Relaxed point defects in Al3AsS3 (C2221)

Each is one defect in a periodic cell, named by the atoms that it adds and removes. Nearby atoms may have rearranged, and its site needn't be the most stable one. Unless it was free, the lattice is the bulk crystal's, which may come from another functional.

Ge in place of one As atom (Al24As7GeS24, charge +1), relaxed in r2SCAN+rVV10:
56
Lattice="0 0 -10.692 0 10.973 0 10.4827 0 -5.346" pbc="T T T"
Ge 10.193 1.54 -14.829
S 7.899 4.121 -14.598
Al 9.212 8.189 -13.619
Al 6.65 5.549 -13.36
Al 9.167 2.931 -13.071
S 2.949 1.239 -12.188
S 7.972 6.934 -12.123
As 5.265 4.14 -11.996
S 5.23 9.652 -12.038
S 7.74 1.492 -11.922
S 10.462 4.268 -11.932
Al 6.534 8.309 -10.919
Al 9.045 0.045 -10.747
Al 1.854 2.448 -10.681
Al 3.804 5.516 -10.694
Al 1.265 8.183 -10.527
Al 6.526 2.73 -10.426
S 10.47 6.912 -9.518
S 7.791 9.607 -9.473
S 5.184 1.363 -9.351
S 0.012 6.809 -9.385
As 5.288 6.864 -9.382
S 2.748 9.574 -9.366
S 2.598 4.088 -9.337
S 8.028 4.02 -9.123
Al 9.233 8.224 -8.276
Al 1.544 0.169 -8.232
Al 4.061 2.754 -8.097
Al 6.718 5.515 -7.991
Al 3.992 8.295 -7.874
Al 9.126 2.519 -7.733
As 0.007 9.774 -6.882
S 2.688 1.475 -6.762
S 8.004 6.938 -6.783
S 7.557 1.275 -6.664
S 2.526 6.926 -6.679
S 5.237 9.65 -6.71
As 5.276 4.194 -6.604
S 10.355 3.276 -5.912
Al 6.49 8.264 -5.577
Al 1.254 2.856 -5.52
Al 8.914 10.89 -5.411
Al 3.739 5.534 -5.321
Al 1.282 8.285 -5.294
Al 6.512 2.695 -5.133
S 5.241 1.306 -4.054
S 7.708 9.514 -4.089
As 0.031 1.375 -4.011
S 2.523 4.078 -4.021
As 5.207 6.888 -4.021
S 2.728 9.574 -4.003
Al 4.057 2.713 -2.896
Al 1.471 10.943 -2.716
Al 3.952 8.301 -2.498
As 0.004 9.617 -1.362
S 2.51 6.888 -1.29

Ge in place of one As atom (Al48As15GeS48, charge -1), relaxed in r2SCAN+rVV10:
112
Lattice="10.4827 0 10.692 -10.4827 0 10.692 10.4827 -10.973 0" pbc="T T T"
As 5.237 -4.116 1.343
S 7.955 -6.884 1.412
S 2.727 -1.439 1.426
Al 11.926 -10.936 2.646
Al 6.696 -5.488 2.663
Al 9.272 -8.183 2.851
Al 3.969 -2.691 2.874
As 5.249 -6.852 4.01
As 0.023 -1.371 4.016
S 7.771 -9.536 4.097
S 10.444 -6.775 4.088
S 2.528 -4.074 4.085
Al 11.756 -8.164 5.137
Al 6.512 -2.69 5.154
Al 9.037 -10.969 5.325
Al 3.796 -5.486 5.342
Al 6.517 -8.289 5.54
Al 1.256 -2.798 5.54
S 2.532 -6.899 6.605
S 13.014 -6.894 6.623
S 10.472 -4.172 6.647
S -2.711 -1.41 6.611
S 7.775 -1.419 6.609
S 5.235 -9.646 6.672
As 10.485 -9.6 6.677
S 15.719 -9.642 6.672
S -0.003 -4.168 6.69
As 5.243 -4.116 6.685
S 7.95 -6.906 6.765
S 2.708 -1.424 6.762
Al 3.968 -8.286 7.819
Al 14.461 -8.273 7.822
Al -1.272 -2.794 7.818
Al 9.233 -2.799 7.818
Al 11.929 -10.966 8.013
Al 6.691 -5.486 8.024
Al 9.222 -8.177 8.213
Al 3.974 -2.69 8.218
S 13.197 -9.55 9.282
S 2.713 -9.528 9.264
S 0.026 -6.776 9.301
S -2.532 -4.06 9.285
S 7.956 -4.067 9.277
As 10.461 -1.369 9.349
S 7.768 -9.551 9.426
S 18.224 -9.554 9.39
As 5.237 -6.851 9.354
S 10.478 -6.81 9.373
S 2.53 -4.064 9.429
S 13.008 -4.064 9.426
As -0.002 -1.365 9.354
S -5.243 -1.323 9.364
S 5.235 -1.325 9.365
Al 1.215 -8.181 10.52
Al 11.757 -8.175 10.502
Al -3.979 -2.692 10.504
Al 6.517 -2.691 10.499
Al 9.03 -10.969 10.69
Al 19.522 -10.935 10.721
Al 3.789 -5.487 10.702
Al 14.275 -5.479 10.688
Al 6.501 -8.276 10.885
Al 17.026 -8.276 10.886
Al 1.268 -2.79 10.883
Al 11.75 -2.768 10.886
S 7.755 -1.433 11.946
Ge 0.002 -9.599 12.028
S 5.229 -9.636 12.024
As 10.483 -9.602 12.03
S 15.724 -9.637 12.01
S 2.528 -6.876 11.957
S 13.013 -6.897 11.961
S -0.006 -4.156 12.015
As 5.247 -4.116 12.026
S 10.478 -4.145 12.018
S -2.714 -1.411 11.96
S 7.951 -6.903 12.102
S 2.713 -1.416 12.103
Al 3.941 -8.275 13.166
Al 14.467 -8.276 13.167
Al -1.265 -2.791 13.168
Al 9.217 -2.769 13.167
Al 11.935 -10.968 13.368
Al 6.691 -5.479 13.371
Al 9.21 -8.174 13.563
Al 3.98 -2.691 13.56
S 13.196 -9.544 14.627
S -2.53 -4.06 14.623
S 7.956 -4.059 14.629
S 2.739 -9.547 14.663
As 5.238 -6.854 14.696
S 10.475 -6.81 14.709
As 0.003 -1.365 14.703
S -5.246 -1.326 14.717
S 5.231 -1.324 14.719
S 7.768 -9.556 14.771
S 2.531 -4.066 14.768
Al 6.512 -2.688 15.848
Al 11.745 -8.177 15.852
Al 9.038 -10.965 16.045
Al 3.792 -5.486 16.039
Al 6.507 -8.273 16.23
Al 1.273 -2.795 16.234
As 10.482 -9.598 17.384
S 7.95 -6.9 17.44
As 5.241 -4.115 17.377
S 2.708 -1.416 17.453
Al 11.93 -10.966 18.735
Al 6.692 -5.486 18.711
Al 9.209 -8.165 18.927
Al 3.971 -2.687 18.91
As 5.246 -6.853 20.053

Ge in place of one As atom (Al48As15GeS48, atomic moments summing to 0.6 μB), relaxed in r2SCAN+rVV10:
112
Lattice="10.4827 0 10.692 -10.4827 0 10.692 10.4827 -10.973 0" pbc="T T T"
Ge 10.382 -9.611 1.379
S 7.936 -6.893 1.436
Al 12.033 -10.912 2.642
Al 6.676 -5.48 2.682
Al 9.21 -8.15 2.927
Al 3.988 -2.688 2.865
As -0.003 -1.304 3.942
As 5.225 -6.847 4.022
S 7.74 -9.532 4.108
S 10.458 -6.761 4.084
S 2.525 -4.057 4.066
Al 11.75 -8.147 5.164
Al 6.508 -2.685 5.159
Al 9.023 -10.947 5.336
Al 3.774 -5.476 5.351
Al 1.278 -2.753 5.502
Al 6.495 -8.274 5.556
S 2.511 -6.896 6.628
S 13.022 -6.89 6.631
S -0.012 -4.129 6.624
S -2.707 -1.406 6.606
S 7.773 -1.418 6.619
S 5.225 -9.651 6.673
As 10.484 -9.596 6.679
S 15.719 -9.64 6.664
S 10.474 -4.179 6.659
As 5.234 -4.115 6.685
S 2.715 -1.406 6.748
S 7.947 -6.904 6.762
Al 3.975 -8.281 7.815
Al 14.465 -8.277 7.83
Al -1.266 -2.779 7.817
Al 9.224 -2.809 7.817
Al 11.931 -10.965 8.017
Al 6.684 -5.487 8.02
Al 9.217 -8.171 8.218
Al 3.955 -2.699 8.212
S 2.775 -9.611 9.267
S 13.195 -9.551 9.284
S -2.506 -4.066 9.281
S 7.945 -4.071 9.278
As 10.463 -1.373 9.349
S 7.77 -9.555 9.424
S 18.182 -9.583 9.386
As 5.235 -6.857 9.357
S 10.479 -6.807 9.371
S 2.51 -4.085 9.426
S 13.012 -4.065 9.422
As 0.004 -1.366 9.358
S -5.224 -1.329 9.357
S 5.209 -1.333 9.365
S -0.018 -6.943 9.509
Al 1.388 -8.295 10.545
Al 11.753 -8.174 10.503
Al -3.96 -2.696 10.5
Al 6.489 -2.706 10.486
Al 9.032 -10.972 10.695
Al 3.783 -5.495 10.699
Al 14.27 -5.484 10.691
Al 8.986 -0.002 10.677
Al 6.512 -8.28 10.884
Al 17.002 -8.284 10.899
Al 1.267 -2.796 10.891
Al 11.749 -2.781 10.876
S 7.725 -1.436 11.939
S 5.246 -9.647 12.029
As 10.485 -9.604 12.031
S 15.714 -9.647 12.024
S 2.551 -6.922 11.987
S 13.008 -6.898 11.965
S -0.003 -4.166 12.024
S 10.485 -4.15 12.018
As -5.242 -4.115 12.025
As 5.233 -4.128 12.03
S -2.711 -1.417 11.964
S 7.958 -6.905 12.098
S -7.738 -1.424 12.087
S 2.714 -1.42 12.102
Al 9.202 -2.774 13.131
Al 4.017 -8.268 13.2
Al 14.457 -8.279 13.173
Al -1.266 -2.799 13.173
Al 6.705 -5.477 13.363
Al 1.453 0 13.369
Al 9.217 -8.175 13.563
Al 3.975 -2.692 13.563
S 13.192 -9.549 14.635
S -2.536 -4.061 14.634
S 7.966 -4.046 14.616
S 2.753 -9.523 14.669
As 5.276 -6.838 14.725
S 10.476 -6.808 14.717
As 0.006 -1.374 14.704
S -5.249 -1.317 14.718
S 5.231 -1.324 14.717
S 7.776 -9.555 14.777
S 2.534 -4.078 14.768
Al 6.516 -2.685 15.842
Al 11.747 -8.177 15.851
Al 3.8 -5.481 16.048
Al -1.445 -0.005 16.041
Al 6.535 -8.275 16.248
Al 1.27 -2.809 16.23
As 10.491 -9.612 17.385
As 5.258 -4.116 17.379
S 2.717 -1.433 17.442
S 7.987 -6.909 17.478
Al 6.702 -5.488 18.722
Al 1.452 -0.025 18.713
Al 9.198 -8.235 18.938
Al 3.983 -2.692 18.909
As 5.249 -6.853 20.058
